Relaxed structures from a DFT study of these cases:
- (cyclopentadienyl)tris(dimethylamido)hafnium adsorbed on a full inhibitor layer of butyltrihydroxysilane (bound by Si(nBu)(OH)3 + H* → SiC4H11O2* + H2O; 2.8 per nm²) on amorphous SiO2 with 4.1 OH per nm²
- the reaction [C4H10O2Si]H* + HfCp(NMe2)3 → [C4H10O2Si]Hf(C5H5)(NMe2)2* + HNMe2 (HfCp(NMe2)3 = (cyclopentadienyl)tris(dimethylamido)hafnium) at a full inhibitor layer of butyltrihydroxysilane (bound by Si(nBu)(OH)3 + H* → SiC4H11O2* + H2O; 2.8 per nm²) on amorphous SiO2 with 4.1 OH per nm²
- the reaction O-H* + HfCp(NMe2)3 → O-Hf(C5H5)(NMe2)2* + HNMe2 (HfCp(NMe2)3 = (cyclopentadienyl)tris(dimethylamido)hafnium) at a full inhibitor layer of butyltrihydroxysilane (bound by Si(nBu)(OH)3 + H* → SiC4H11O2* + H2O; 2.8 per nm²) on amorphous SiO2 with 4.1 OH per nm²
- (cyclopentadienyl)tris(dimethylamido)hafnium adsorbed on a full inhibitor layer of butyltrihydroxysilane (bound by Si(nBu)(OH)3 + H* → SiC4H11O2* + H2O; 2.8 per nm²), less one molecule per cell, on amorphous SiO2 with 4.1 OH per nm²
- the reaction O-H* + HfCp(NMe2)3 → O-Hf(C5H5)(NMe2)2* + HNMe2 (HfCp(NMe2)3 = (cyclopentadienyl)tris(dimethylamido)hafnium) at a full inhibitor layer of butyltrihydroxysilane (bound by Si(nBu)(OH)3 + H* → SiC4H11O2* + H2O; 2.8 per nm²), less one molecule per cell, on amorphous SiO2 with 4.1 OH per nm²
- the reaction [C4H10O2Si]H* + HfCp(NMe2)3 → [C4H10O2Si]Hf(C5H5)(NMe2)2* + HNMe2 (HfCp(NMe2)3 = (cyclopentadienyl)tris(dimethylamido)hafnium) at a full inhibitor layer of butyltrihydroxysilane (bound by Si(nBu)(OH)3 + H* → SiC4H11O2* + H2O; 2.8 per nm²), less one molecule per cell, on amorphous SiO2 with 4.1 OH per nm²

They can include metastable forms and reference structures, such as a clean host or a free molecule. Learned potentials proposed many of the starting structures, and made any amorphous part.

A slab (C23H65HfN3O66Si32), relaxed in r2SCAN+rVV10 with the first 34 atoms held:
190
Lattice="12.0481 0 0 -0.1842 12.0409 0 0 0 32.5" pbc="T T F"
H 6.495 8.504 6
H 1.397 2.37 6.221
H 5.891 4.253 6.189
H 11.44 11.547 6.236
O 0.269 11.591 6.618
O 0.771 2.226 6.933
O 8.161 3.645 7.092
H 10.633 4.226 7.212
Si 6.606 3.958 7.436
Si 6.571 8.685 7.449
Si 0.771 0.764 7.654
O 7.192 10.182 7.744
H 2.94 4.14 7.884
Si 9.444 3.98 8.027
O 5.941 2.668 8.148
O 7.549 7.546 8.092
O 5.076 8.57 8.086
O 2.237 0.405 8.21
O 6.488 5.182 8.481
O 9.145 0.083 8.704
O 11.695 0.874 8.784
O 9.067 5.368 8.81
O 3.884 10.753 8.875
O 9.703 2.679 8.951
Si 7.654 6.183 8.968
Si 7.948 10.878 9.001
Si 3.326 0.06 9.347
Si 10.2 1.178 9.301
Si 4.285 9.267 9.312
O 8.806 9.659 9.647
O 2.968 8.441 9.835
O 6.863 11.426 10.101
O 5.329 9.28 10.562
O 2.308 11.819 10.685
Si 3.019 4.301 9.335
O 3.012 5.895 9.491
O 4.472 1.165 9.661
Si 5.369 2.515 9.673
O 4.393 3.752 9.986
O 1.813 3.595 10.157
O 7.293 6.479 10.506
Si 2.835 7.03 10.597
O 6.534 2.621 10.818
O 10.327 1.084 10.899
Si 9.195 9.487 11.216
O 1.398 6.798 11.313
O 11.733 3.264 11.522
O 10.67 10.038 11.479
O 4.124 7.043 11.612
Si 1.303 3.316 11.673
O 9.011 7.975 11.723
Si 7.091 11.485 11.708
O 9.045 3.168 11.834
Si 10.468 2.343 11.906
Si 7.673 7.085 11.946
Si 4.974 8.418 11.925
Si 7.592 2.424 12.038
Si 2.001 0.298 12.133
O 7.947 0.853 12.064
O 8.161 10.353 12.106
O 1.973 1.93 12.216
O 0.306 11.846 12.334
O 6.405 7.95 12.523
O 1.687 4.577 12.649
O 5.839 11.302 12.711
Si 1.14 6.114 12.777
Si 11.425 10.617 12.785
O 3.975 9.263 12.867
O 8.031 5.92 12.976
O 0.278 9.372 13.274
O 2.726 11.621 13.268
O 10.746 1.836 13.395
H 4.697 5.941 13.361
O 11.678 6.091 13.378
O 7.122 2.757 13.552
H 9.341 3.851 13.808
O 1.905 7.172 13.762
O 10.373 11.244 13.868
O 5.003 5.337 14.042
Si 3.341 10.282 13.965
Si 1.104 8.485 14.355
H 7.95 10.249 14.425
Si 5.944 11.266 14.369
Si 10.366 0.714 14.497
Si 8.476 5.741 14.527
O 9.187 4.276 14.66
O 6.26 0.728 14.907
O 8.824 1.026 14.867
Si 7.42 1.848 14.898
Si 11.232 6.493 14.931
O 9.64 6.812 14.926
O 2.248 9.501 14.881
O 7.097 10.259 14.871
O 4.535 10.729 14.936
H 5.112 8.147 15.166
O -0.018 7.87 15.341
O 0.869 2.944 15.538
H 1.809 3.148 15.489
Si 5.557 5.84 15.495
O 7.208 5.898 15.482
O 11.346 0.856 15.745
H 0.028 4.522 15.777
H 3.625 1.4 15.894
O 11.595 5.346 15.995
C 4.931 7.488 16.025
H 3.842 7.443 16.147
O 7.242 2.716 16.233
H 5.436 3.777 16.312
H 1.744 11.774 16.283
Si 0.463 1.683 16.559
O 5.133 4.662 16.558
H 9.73 4.015 16.684
C 1.913 0.604 16.946
C 3.295 1.284 16.934
H 7.775 12.016 17.135
H 6.676 8.055 17.176
H 8.477 9.637 17.158
C 5.586 8.11 17.269
H 5.341 9.179 17.298
H 5.345 0.836 17.42
H 3.234 2.294 17.36
O 9.534 3.415 17.416
H 2.073 8.455 17.391
H 4.102 11.483 17.437
H 9.591 0.414 17.602
C 4.348 0.498 17.72
Si 7.977 2.971 17.708
H 0.775 7.316 17.769
H 10.092 10.01 17.769
H 1.706 0.204 17.946
O 11.892 2.241 17.94
H 11.028 2.699 17.88
H 0.489 9.06 17.905
C 8.593 0.2 18.001
H 2.017 4.176 18.013
H 6.395 4.534 17.971
H 2.741 5.793 18.142
C 1.231 8.26 18.077
C 9.057 9.81 18.068
O 7.134 4.131 18.451
H 5.38 6.4 18.573
H 10.637 6.87 18.611
C 5.148 7.471 18.581
H 9.049 8.886 18.648
C 8.056 1.436 18.73
C 2.613 4.841 18.661
H 4.059 7.54 18.677
H 3.611 4.391 18.766
C 8.483 10.982 18.856
H 7.055 1.239 19.128
H 3.161 9.682 19.139
C 4.197 0.651 19.227
H 7.48 10.732 19.219
N 1.685 8.205 19.444
H 4.374 1.687 19.531
H 3.196 0.376 19.567
H 8.682 1.659 19.604
C 10.744 6.694 19.672
H 9.093 11.178 19.745
H 4.905 0.017 19.765
H 10.958 4.482 19.774
H 6.89 7.999 19.767
C 5.803 8.116 19.793
H 5.581 9.186 19.832
C 2.331 9.44 19.823
H 1.634 10.295 19.785
N 1.978 5.028 19.943
H 1.248 3.037 20.041
C 10.904 5.431 20.286
H 10.648 8.747 20.535
C 1.825 3.763 20.634
Hf 1.055 6.689 20.664
H 5.44 7.669 20.72
C 10.744 7.682 20.688
H 2.738 9.372 20.833
H 2.806 3.313 20.852
H 1.317 3.898 21.594
C 11.013 5.636 21.679
C 10.913 7.028 21.928
H 3.471 5.538 22.205
H 11.146 4.87 22.43
N 2.092 7.111 22.366
H 0.963 8.826 22.836
C 3.193 6.332 22.898
H 10.954 7.499 22.898
H 4.08 6.962 23.063
C 1.745 8.193 23.263
H 2.615 8.838 23.457
H 2.94 5.875 23.867
H 1.389 7.827 24.239

A slab (C23H65HfN3O66Si32), relaxed in r2SCAN+rVV10 with the first 34 atoms held:
190
Lattice="12.0481 0 0 -0.1842 12.0409 0 0 0 32.5" pbc="T T F"
H 6.495 8.504 6
H 1.397 2.37 6.221
H 5.891 4.253 6.189
H 11.44 11.547 6.236
O 0.269 11.591 6.618
O 0.771 2.226 6.933
O 8.161 3.645 7.092
H 10.633 4.226 7.212
Si 6.606 3.958 7.436
Si 6.571 8.685 7.449
Si 0.771 0.764 7.654
O 7.192 10.182 7.744
H 2.94 4.14 7.884
Si 9.444 3.98 8.027
O 5.941 2.668 8.148
O 7.549 7.546 8.092
O 5.076 8.57 8.086
O 2.237 0.405 8.21
O 6.488 5.182 8.481
O 9.145 0.083 8.704
O 11.695 0.874 8.784
O 9.067 5.368 8.81
O 3.884 10.753 8.875
O 9.703 2.679 8.951
Si 7.654 6.183 8.968
Si 7.948 10.878 9.001
Si 3.326 0.06 9.347
Si 10.2 1.178 9.301
Si 4.285 9.267 9.312
O 8.806 9.659 9.647
O 2.968 8.441 9.835
O 6.863 11.426 10.101
O 5.329 9.28 10.562
O 2.308 11.819 10.685
Si 3.021 4.301 9.334
O 2.991 5.893 9.485
O 4.468 1.169 9.664
Si 5.37 2.516 9.672
O 4.396 3.755 9.986
O 1.823 3.584 10.165
O 7.3 6.472 10.507
Si 2.857 7.029 10.597
O 6.534 2.617 10.82
O 10.328 1.085 10.901
Si 9.212 9.476 11.209
O 1.427 6.79 11.34
O 11.732 3.261 11.529
O 10.693 10.017 11.478
O 4.153 7.033 11.581
Si 1.301 3.306 11.672
O 9.034 7.963 11.711
Si 7.104 11.476 11.704
O 9.044 3.166 11.848
Si 10.465 2.341 11.914
Si 7.671 7.104 11.937
Si 4.983 8.401 11.932
Si 7.592 2.417 12.038
Si 2.013 0.281 12.142
O 7.953 0.848 12.065
O 8.19 10.358 12.103
O 1.962 1.921 12.247
O 0.319 11.829 12.348
O 6.453 8.031 12.486
O 1.678 4.552 12.676
O 5.856 11.29 12.71
Si 1.157 6.106 12.793
O 3.959 9.261 12.841
Si 11.439 10.595 12.788
O 7.974 5.95 12.998
O 0.304 9.357 13.284
O 2.742 11.611 13.279
O 10.756 1.819 13.397
O 11.697 6.103 13.394
O 7.116 2.748 13.553
O 1.931 7.145 13.801
H 9.217 3.926 13.866
O 10.377 11.224 13.863
Si 3.367 10.263 13.964
H 7.927 10.166 14.26
Si 1.13 8.479 14.373
Si 5.97 11.254 14.363
Si 10.36 0.692 14.49
H 3.897 6.692 14.544
Si 8.431 5.85 14.55
O 4.855 6.784 14.555
O 9.09 4.363 14.716
O 6.26 0.714 14.917
O 8.828 1.03 14.874
Si 7.411 1.841 14.9
H 1.392 2.987 14.859
Si 11.21 6.53 14.928
O 9.638 6.906 14.867
O 2.281 9.484 14.899
O 7.182 10.31 14.853
O 4.571 10.694 14.932
O 0.003 7.876 15.361
O 7.222 6.116 15.542
O 0.771 3.06 15.589
O 11.357 0.825 15.733
H 2.51 0.619 15.791
H -0.019 4.583 15.819
Si 5.668 6.482 15.944
O 11.469 5.366 16.002
O 7.266 2.704 16.236
H 6.357 8.714 16.389
Si 0.458 1.707 16.511
O 4.998 5.175 16.643
H 9.778 4.059 16.683
C 1.999 0.725 16.758
H 1.663 6.482 16.781
H 4.83 0.875 16.896
C 5.745 8.02 16.976
H 4.751 8.479 17.019
H 1.558 11.749 17.075
H 5.577 4.721 17.276
O 9.559 3.471 17.423
H 7.951 11.898 17.419
H 3.055 2.458 17.512
H 9.69 0.632 17.635
H 3.168 6.893 17.619
H 0.726 8.658 17.617
H 3.635 10.729 17.561
Si 8.005 3 17.659
C 2.189 6.415 17.744
C 2.937 1.399 17.773
C 4.328 0.778 17.863
O 11.937 2.23 17.927
H 11.088 2.713 17.907
H 2.366 5.359 17.942
H 9.201 9.615 17.852
H 10.679 10.564 18.036
C 8.789 0.319 18.17
O 7.08 4.217 18.273
C 4.146 11.358 18.293
H 9.501 5.925 18.368
H 7.236 7.282 18.367
C 6.322 7.888 18.391
H 2.302 8.929 18.376
H 5.167 10.976 18.385
H 10.709 7.209 18.478
C 1.311 8.473 18.529
H 4.911 1.371 18.576
C 9.807 10.176 18.571
H 2.463 1.377 18.759
C 8.096 1.542 18.783
N 1.432 7.048 18.804
H 6.634 8.875 18.754
H 7.42 4.698 19.032
H 7.097 1.282 19.146
H 5.033 6.299 19.05
C 10.005 6.615 19.064
H 1.847 3.57 19.162
C 9.015 11.314 19.198
H 10.167 9.474 19.324
H 3.648 11.226 19.258
C 5.343 7.291 19.396
H 4.429 7.897 19.413
H 0.82 8.99 19.354
H 9.24 7.296 19.466
H 8.659 1.871 19.668
H 8.126 10.924 19.709
H 9.623 11.801 19.969
N 10.683 5.899 20.126
C 1.792 3.97 20.161
H 9.315 4.287 20.208
H 3.623 5.224 20.337
Hf 0.624 6.216 20.492
C 2.72 4.837 20.785
H 6.818 6.569 20.816
C 5.925 7.201 20.798
H 11.928 3.106 20.871
C 9.747 5.077 20.85
C 0.741 3.724 21.071
H 8.909 5.673 21.245
H 6.223 8.188 21.163
H 5.211 6.784 21.512
H 2.577 8.137 21.504
N 0.492 7.889 21.649
H 10.218 4.581 21.699
H 1.676 9.639 21.723
H 10.474 7.982 21.955
C 1.713 8.577 22.013
H 11.288 9.559 21.962
C 2.236 5.135 22.081
C 1.01 4.444 22.257
C 11.383 8.502 22.259
H 2.708 5.777 22.809
H 0.39 4.479 23.141
H 1.907 8.543 23.097
H 11.437 8.485 23.359

A slab (C12H42O66Si32), relaxed in r2SCAN+rVV10 with the first 34 atoms held:
152
Lattice="12.0481 0 0 -0.1842 12.0409 0 0 0 30" pbc="T T F"
H 6.495 8.504 6
H 1.397 2.37 6.221
H 5.891 4.253 6.189
H 11.44 11.547 6.236
O 0.269 11.591 6.618
O 0.771 2.226 6.933
O 8.161 3.645 7.092
H 10.633 4.226 7.212
Si 6.606 3.958 7.436
Si 6.571 8.685 7.449
Si 0.771 0.764 7.654
O 7.192 10.182 7.744
H 2.94 4.14 7.884
Si 9.444 3.98 8.027
O 5.941 2.668 8.148
O 7.549 7.546 8.092
O 5.076 8.57 8.086
O 2.237 0.405 8.21
O 6.488 5.182 8.481
O 9.145 0.083 8.704
O 11.695 0.874 8.784
O 9.067 5.368 8.81
O 3.884 10.753 8.875
O 9.703 2.679 8.951
Si 7.654 6.183 8.968
Si 7.948 10.878 9.001
Si 3.326 0.06 9.346
Si 10.2 1.178 9.301
Si 4.285 9.267 9.312
O 8.806 9.659 9.647
O 2.968 8.441 9.835
O 6.863 11.426 10.101
O 5.329 9.28 10.562
O 2.308 11.819 10.685
Si 3.015 4.301 9.332
O 2.984 5.893 9.483
O 4.464 1.17 9.661
Si 5.363 2.518 9.666
O 4.387 3.756 9.984
O 1.814 3.584 10.161
O 7.312 6.465 10.513
Si 2.856 7.029 10.595
O 6.528 2.62 10.802
O 10.341 1.088 10.902
Si 9.206 9.482 11.213
O 1.426 6.796 11.339
O 11.73 3.274 11.54
O 10.687 10.026 11.485
O 4.152 7.033 11.579
Si 1.3 3.311 11.67
O 9.033 7.969 11.72
Si 7.104 11.491 11.705
O 9.035 3.178 11.774
Si 10.446 2.361 11.899
Si 7.689 7.084 11.95
Si 4.995 8.394 11.927
Si 7.593 2.442 12.013
Si 2.012 0.284 12.14
O 7.947 0.866 12.065
O 8.182 10.365 12.103
O 1.96 1.925 12.247
O 0.319 11.837 12.362
O 6.451 7.993 12.498
O 1.692 4.559 12.671
O 5.853 11.299 12.707
Si 1.174 6.113 12.795
Si 11.419 10.616 12.798
O 3.992 9.242 12.873
O 8.026 5.93 13.004
O 0.27 9.375 13.321
O 2.752 11.609 13.264
O 10.715 1.868 13.403
O 11.722 6.098 13.418
O 7.086 2.791 13.51
O 1.942 7.168 13.794
O 10.342 11.264 13.846
Si 3.381 10.273 13.963
H 9.893 4.027 14.285
H 7.939 10.226 14.317
Si 1.135 8.496 14.377
Si 5.965 11.291 14.362
Si 10.316 0.726 14.487
Si 8.495 5.777 14.546
O 4.902 6.353 14.523
H 3.961 6.556 14.52
H 1.314 2.917 14.799
O 9.11 4.281 14.783
O 6.232 0.764 14.88
O 8.785 1.07 14.876
Si 7.379 1.901 14.863
O 9.677 6.857 14.872
O 2.289 9.5 14.894
O 7.164 10.345 14.875
O 4.571 10.722 14.939
Si 11.261 6.532 14.961
O 0.046 7.876 15.397
O 0.725 3.05 15.547
O 7.27 5.978 15.539
O 11.295 0.839 15.742
H 0.035 4.57 15.839
H 2.425 0.616 15.854
Si 5.71 6.266 15.945
O 11.53 5.361 16.016
O 7.176 2.788 16.184
H 5.956 8.595 16.231
H 5.384 4.118 16.421
Si 0.38 1.738 16.527
C 1.911 0.756 16.815
H 9.536 4.038 16.775
O 5.212 4.973 16.837
H 4.736 0.871 16.934
C 5.612 7.82 16.925
H 4.569 8.07 17.151
H 1.456 11.793 17.156
H 2.986 2.491 17.55
O 9.395 3.428 17.513
H 8.688 0.504 17.595
H 3.504 10.744 17.598
Si 7.889 2.783 17.686
C 2.859 1.436 17.818
C 4.239 0.786 17.906
O 11.838 2.318 17.901
H 10.954 2.741 17.885
H 7.418 7.355 18.045
C 6.457 7.858 18.21
C 8.1 1.069 18.328
H 6.34 4.303 18.261
C 4.024 11.364 18.33
H 7.113 0.592 18.355
H 6.706 8.898 18.447
H 5.034 10.96 18.429
H 4.842 1.363 18.615
O 6.942 3.658 18.664
H 2.386 1.436 18.804
H 5.44 6.218 19.177
H 3.521 11.244 19.294
C 5.76 7.237 19.414
H 9.306 11.005 19.399
H 4.841 7.8 19.615
C 8.765 0.96 19.705
H 9.753 1.432 19.68
H 7.747 11.082 20.193
C 8.736 11.553 20.157
H 8.178 1.513 20.446
H 7.538 6.619 20.484
C 6.646 7.227 20.651
H 6.975 8.239 20.903
H 6.123 6.82 21.517
C 9.421 11.427 21.51
H 10.416 11.878 21.484
H 9.535 10.384 21.808
H 8.849 11.936 22.288

A slab (C23H65HfN3O66Si32), relaxed in r2SCAN+rVV10 with the first 34 atoms held:
190
Lattice="12.0481 0 0 -0.1842 12.0409 0 0 0 32.5" pbc="T T F"
H 6.495 8.504 6
H 1.397 2.37 6.221
H 5.891 4.253 6.189
H 11.44 11.547 6.236
O 0.269 11.591 6.618
O 0.771 2.226 6.933
O 8.161 3.645 7.092
H 10.633 4.226 7.212
Si 6.606 3.958 7.436
Si 6.571 8.685 7.449
Si 0.771 0.764 7.654
O 7.192 10.182 7.744
H 2.94 4.14 7.884
Si 9.444 3.98 8.027
O 5.941 2.668 8.148
O 7.549 7.546 8.092
O 5.076 8.57 8.086
O 2.237 0.405 8.21
O 6.488 5.182 8.481
O 9.145 0.083 8.704
O 11.695 0.874 8.784
O 9.067 5.368 8.81
O 3.884 10.753 8.875
O 9.703 2.679 8.951
Si 7.654 6.183 8.968
Si 7.948 10.878 9.001
Si 3.326 0.06 9.347
Si 10.2 1.178 9.301
Si 4.285 9.267 9.312
O 8.806 9.659 9.647
O 2.968 8.441 9.835
O 6.863 11.426 10.101
O 5.329 9.28 10.562
O 2.308 11.819 10.685
Si 3.005 4.319 9.34
O 2.931 5.905 9.536
O 4.461 1.178 9.667
Si 5.359 2.529 9.668
O 4.386 3.772 9.977
O 1.813 3.592 10.17
O 7.298 6.479 10.503
Si 2.815 7.049 10.649
O 6.526 2.637 10.809
O 10.359 1.096 10.899
Si 9.22 9.484 11.208
O 1.413 6.798 11.46
O 10.704 10.033 11.452
O 11.752 3.297 11.574
O 4.131 7.057 11.611
O 9.061 3.186 11.746
Si 1.323 3.337 11.69
O 9.036 7.97 11.714
Si 7.126 11.495 11.7
Si 10.47 2.368 11.899
Si 7.687 7.087 11.938
Si 4.998 8.407 11.932
O 7.959 0.877 12.048
Si 7.622 2.456 11.995
Si 2.036 0.322 12.132
O 8.214 10.381 12.105
O 2.004 1.956 12.247
O 0.331 11.902 12.336
O 6.458 8.003 12.496
O 1.736 4.558 12.712
Si 11.485 10.628 12.734
O 5.886 11.291 12.711
Si 1.212 6.1 12.945
O 4.016 9.28 12.879
O 8.004 5.896 12.961
O 0.446 9.421 13.129
O 2.793 11.668 13.254
O 10.733 1.839 13.387
O 7.171 2.799 13.515
O 11.864 5.986 13.777
O 10.434 11.218 13.847
O 2.016 7.218 13.855
Si 3.419 10.335 13.953
H 10.171 4.219 14.339
Si 1.201 8.59 14.3
H 7.971 10.192 14.348
Si 6.009 11.28 14.362
Si 10.387 0.687 14.469
Si 8.59 5.823 14.471
O 5.001 6.382 14.528
H 4.066 6.611 14.541
O 9.685 7.008 14.643
H 1.343 3.008 14.729
Si 7.466 1.862 14.829
O 9.319 4.383 14.762
O 6.295 0.756 14.868
O 8.847 0.997 14.868
O 2.317 9.593 14.889
O 7.184 10.312 14.889
O 4.605 10.753 14.946
Si 11.215 6.749 15.15
O 0.027 8.14 15.288
O 0.755 3.081 15.485
O 7.394 5.967 15.522
H 2.557 0.661 15.74
O 11.364 0.836 15.724
Si 5.822 6.173 15.925
O 7.288 2.758 16.151
H 1.656 5.898 16.216
H 9.308 9.036 16.173
H 5.728 3.98 16.264
Si 0.488 1.752 16.424
O 11.254 6.041 16.566
H 6.238 8.412 16.578
C 2.034 0.78 16.698
H 9.677 3.966 16.748
O 5.377 4.779 16.687
H 2.806 4.687 16.806
H 4.866 0.981 16.86
H 11.526 10.344 16.879
H 1.595 11.81 17.031
C 2.189 5.542 17.094
C 5.667 7.613 17.069
H 8.918 7.608 17.128
H 4.633 7.978 17.085
H 1.44 8.347 17.192
C 9.303 8.629 17.195
H 3.067 2.533 17.429
O 9.542 3.293 17.437
H 8.463 0.325 17.544
H 2.85 6.324 17.465
H 3.706 10.823 17.5
Si 8.014 2.718 17.641
C 2.957 1.479 17.709
C 4.357 0.877 17.823
O 11.987 2.312 17.846
H 11.059 2.636 17.811
H 0.692 4.393 17.798
N 10.61 8.667 17.807
H 8.567 9.226 17.763
C 11.085 10.03 17.842
H 10.263 10.732 18.044
N 1.229 5.186 18.149
H 6.442 4.216 18.162
H 2.894 8.374 18.211
C 1.827 8.636 18.174
H 1.772 9.732 18.22
C 4.189 11.455 18.245
C 8.118 1.011 18.327
H 5.213 11.087 18.358
H 4.925 1.478 18.542
H 7.133 6.859 18.477
Hf 11.538 6.938 18.5
C 6.178 7.394 18.501
H 7.088 0.712 18.553
O 7.124 3.679 18.599
H 11.833 10.173 18.622
H 2.472 1.477 18.691
H 8.861 5.347 18.755
H 4.948 5.676 18.937
H 6.394 8.365 18.963
H 2.816 4.097 19.062
N 1.075 8.007 19.242
H 3.674 11.31 19.199
H 10.044 0.909 19.304
C 1.969 4.733 19.337
C 9.585 5.742 19.448
C 5.209 6.633 19.398
H 4.272 7.197 19.464
H 8.598 10.735 19.509
C 8.987 0.832 19.58
H 10.994 4.034 19.699
H 8.845 7.804 19.841
H 2.347 5.604 19.874
H 1.31 4.164 19.989
C 10.709 5.042 19.957
C 9.566 7.026 20.036
H 8.797 1.638 20.3
C 8.552 11.53 20.262
C 1.59 8.437 20.519
H 2.679 8.292 20.582
H 6.686 5.804 20.748
H 1.41 9.512 20.689
H 7.528 11.519 20.653
C 11.385 5.905 20.847
C 5.771 6.399 20.793
C 10.682 7.131 20.891
H 10.56 11.167 20.981
H 6.013 7.346 21.282
H 1.135 7.886 21.339
H 0.24 5.679 21.391
H 5.058 5.869 21.427
C 9.543 11.232 21.377
H 10.953 8.007 21.459
H 9.315 10.286 21.871
H 9.532 12.016 22.137

A slab (C21H58HfN2O66Si32), relaxed in r2SCAN+rVV10 with the first 34 atoms held:
180
Lattice="12.0481 0 0 -0.1842 12.0409 0 0 0 32.5" pbc="T T F"
H 6.495 8.504 6
H 1.397 2.37 6.221
H 5.891 4.253 6.189
H 11.44 11.547 6.236
O 0.269 11.591 6.618
O 0.771 2.226 6.933
O 8.161 3.645 7.092
H 10.633 4.226 7.212
Si 6.606 3.958 7.436
Si 6.571 8.685 7.449
Si 0.771 0.764 7.654
O 7.192 10.182 7.744
H 2.94 4.14 7.884
Si 9.444 3.98 8.027
O 5.941 2.668 8.148
O 7.549 7.546 8.092
O 5.076 8.57 8.086
O 2.237 0.405 8.21
O 6.488 5.182 8.481
O 9.145 0.083 8.704
O 11.695 0.874 8.784
O 9.067 5.368 8.81
O 3.884 10.753 8.875
O 9.703 2.679 8.951
Si 7.654 6.183 8.968
Si 7.948 10.878 9.001
Si 3.326 0.06 9.347
Si 10.2 1.178 9.301
Si 4.285 9.267 9.312
O 8.806 9.659 9.647
O 2.968 8.441 9.835
O 6.863 11.426 10.101
O 5.329 9.28 10.562
O 2.308 11.819 10.685
Si 3.008 4.317 9.337
O 2.949 5.904 9.529
O 4.462 1.176 9.664
Si 5.36 2.525 9.669
O 4.386 3.768 9.978
O 1.81 3.594 10.16
O 7.301 6.472 10.508
Si 2.821 7.047 10.639
O 6.52 2.631 10.816
O 10.351 1.095 10.898
Si 9.216 9.481 11.21
O 1.406 6.799 11.425
O 11.742 3.298 11.55
O 10.7 10.024 11.464
O 4.128 7.058 11.615
O 9.049 3.192 11.742
Si 1.312 3.334 11.676
O 9.029 7.968 11.717
Si 7.121 11.496 11.701
Si 10.459 2.374 11.888
Si 7.674 7.094 11.942
Si 4.987 8.415 11.935
Si 7.616 2.451 12.002
Si 2.026 0.319 12.13
O 7.961 0.874 12.052
O 8.205 10.375 12.104
O 1.992 1.955 12.237
O 0.321 11.898 12.322
O 6.448 8.012 12.494
O 1.721 4.561 12.694
Si 11.476 10.633 12.743
O 5.879 11.299 12.711
Si 1.195 6.103 12.903
O 3.999 9.292 12.869
O 7.974 5.923 12.994
O 0.429 9.428 13.163
O 2.77 11.663 13.263
O 10.716 1.859 13.378
O 7.171 2.79 13.525
O 11.807 6.005 13.674
O 1.991 7.203 13.833
O 10.421 11.238 13.842
Si 3.406 10.332 13.959
H 10.094 4.206 14.294
Si 1.196 8.574 14.311
H 7.927 10.142 14.271
Si 6.004 11.277 14.362
Si 10.395 0.71 14.47
Si 8.547 5.85 14.506
H 1.319 3.089 14.675
O 5.003 6.679 14.739
O 9.654 7.03 14.697
O 9.278 4.406 14.767
H 4.042 6.736 14.761
O 6.307 0.747 14.883
O 8.862 1.02 14.896
Si 7.468 1.864 14.85
O 2.319 9.569 14.898
O 7.185 10.302 14.866
O 4.596 10.757 14.945
Si 11.207 6.715 15.074
O 0.024 8.084 15.282
O 0.692 3.162 15.399
O 7.374 5.991 15.579
H 2.61 0.843 15.707
O 11.414 0.861 15.688
Si 5.845 6.285 16.083
O 7.274 2.765 16.166
H 5.537 4.08 16.271
Si 0.491 1.854 16.383
H 11.179 10.32 16.442
O 11.286 5.91 16.456
H 9.042 9.279 16.543
H 9.652 4.033 16.642
C 2.075 0.945 16.661
H 1.849 5.87 16.722
H 2.93 7.283 16.692
O 5.299 4.881 16.759
H 4.894 1.086 16.901
H 6.463 8.422 16.905
H 1.662 11.965 16.986
C 2.359 6.605 17.348
H 3.099 2.704 17.405
O 9.533 3.425 17.39
C 5.882 7.613 17.367
H 4.882 8.033 17.517
C 9.26 8.892 17.548
H 0.421 9.831 17.547
C 11.39 9.971 17.462
H 3.66 10.97 17.545
Si 8.032 2.804 17.636
H 8.75 7.931 17.636
H 8.81 0.498 17.72
C 2.973 1.653 17.689
H 11.061 2.757 17.745
N 10.686 8.738 17.742
O 11.958 2.364 17.801
C 4.354 1.019 17.851
H 3.087 6.063 17.967
N 1.413 7.352 18.149
H 11.091 10.781 18.145
H 6.418 4.26 18.155
Hf 11.493 6.937 18.209
H 8.8 9.583 18.273
C 4.126 11.605 18.302
C 8.265 1.15 18.414
H 5.13 11.21 18.476
H 7.279 0.692 18.56
H 4.923 1.612 18.576
O 7.131 3.763 18.589
H 7.356 6.558 18.574
H 2.748 8.924 18.574
H 2.459 1.664 18.656
C 6.493 7.216 18.723
C 2.057 8.242 19.088
H 9.013 5.165 19.175
H 5.067 5.665 19.202
H 6.885 8.113 19.215
H 3.559 11.499 19.232
H 11.439 4.026 19.446
H 10.015 1.631 19.595
C 9.876 5.616 19.639
H 1.321 8.863 19.606
C 5.521 6.539 19.68
H 9.448 11.207 19.741
C 9.012 1.22 19.755
C 11.15 5.007 19.79
H 2.632 7.696 19.85
H 4.698 7.231 19.884
C 9.937 6.902 20.219
H 9.134 7.623 20.253
H 8.499 1.913 20.432
C 8.959 11.901 20.432
C -0.061 5.917 20.476
H 7.957 11.495 20.616
H 0.974 5.753 20.736
C 11.243 7.091 20.73
H 6.983 5.402 20.802
C 6.187 6.126 20.985
H 11.604 7.983 21.22
H 6.628 6.989 21.489
H 10.941 0.299 21.556
H 5.471 5.67 21.671
C 9.746 11.966 21.733
H 9.83 10.984 22.201
H 9.452 0.596 22.45
